Relaxed point defects in Hf2Al4C5 (R-3m)

Each is one defect in a periodic cell, named by the atoms that it adds and removes. Nearby atoms may have rearranged, and its site needn't be the most stable one. Unless it was free, the lattice is the bulk crystal's, which may come from another functional.

One interstitial Ni atom (Al28C35Hf14Ni, net moment 1.7 μB), relaxed in r2SCAN with the lattice free:
78
Lattice="-8.3117 -2.8793 0 14.961 -2.8793 0 24.9351 -4.7988 13.6341" pbc="T T T"
Hf 0.009 -3.843 1.287
Hf 3.324 -3.831 1.293
Hf 6.647 -3.833 1.287
Hf 9.969 -3.848 1.287
Hf 13.299 -3.842 1.343
Hf 1.673 -0.967 1.293
Hf 4.978 -0.969 1.293
C 1.624 -4.777 2.681
C 4.985 -4.8 2.718
C 8.352 -4.78 2.681
C 11.637 -4.804 2.718
C 14.964 -4.8 2.718
C 6.648 -1.967 2.681
C 3.325 -1.922 2.696
Al 13.3 -5.932 3.551
Al 9.984 -5.768 3.609
Al 6.797 -5.675 3.551
Al 16.625 -5.749 3.609
Al 4.977 -2.887 3.609
Al 8.312 -2.882 3.6
Al 11.489 -2.797 3.551
Ni 13.299 -3.842 4.569
C 13.297 -5.701 5.53
C 8.312 -2.882 5.546
C 11.689 -2.91 5.53
C 14.91 -2.913 5.53
C 9.924 -5.772 5.553
C 16.658 -5.8 5.553
C 19.965 -5.712 5.553
Al 8.281 -4.803 5.904
Al 18.286 -4.801 5.903
Al 21.625 -4.773 5.904
Al 24.953 -4.828 5.904
Al 15.047 -4.853 5.987
Al 11.549 -4.849 5.987
Al 4.99 -4.702 5.987
Al 23.273 -5.761 7.735
Al 9.934 -5.775 7.78
Al 16.656 -5.789 7.78
Al 26.611 -5.769 7.797
Al 13.299 -5.745 7.797
Al 19.957 -5.719 7.78
Al 14.948 -2.89 7.797
C 19.949 -7.66 8.065
C 23.248 -7.677 8.053
C 11.618 -4.812 8.065
C 14.979 -4.812 8.065
C 18.286 -4.801 8.078
C 21.626 -4.781 8.053
C 24.945 -4.825 8.053
Al 19.95 -7.668 10.012
Al 23.264 -7.673 10.003
Al 26.586 -7.686 10.012
Al 14.972 -4.809 10.012
Al 18.286 -4.801 10.013
Al 21.621 -4.797 10.003
Al 24.933 -4.813 10.003
C 24.93 -8.638 10.894
C 28.261 -8.639 10.887
C 16.624 -5.767 10.894
C 19.953 -5.758 10.894
C 23.273 -5.761 10.897
C 26.598 -5.763 10.887
C 29.921 -5.761 10.887
Hf 29.923 -9.605 12.291
Hf 18.282 -6.722 12.28
Hf 21.614 -6.718 12.291
Hf 24.931 -6.719 12.291
Hf 28.26 -6.721 12.276
Hf 31.585 -6.717 12.28
Hf 34.913 -6.723 12.28
C 19.949 -7.682 13.609
C 23.27 -7.68 13.616
C 26.599 -7.68 13.609
C 29.921 -7.68 13.609
C 33.247 -7.681 13.607
C 36.574 -7.678 13.616
C 24.936 -4.804 13.616
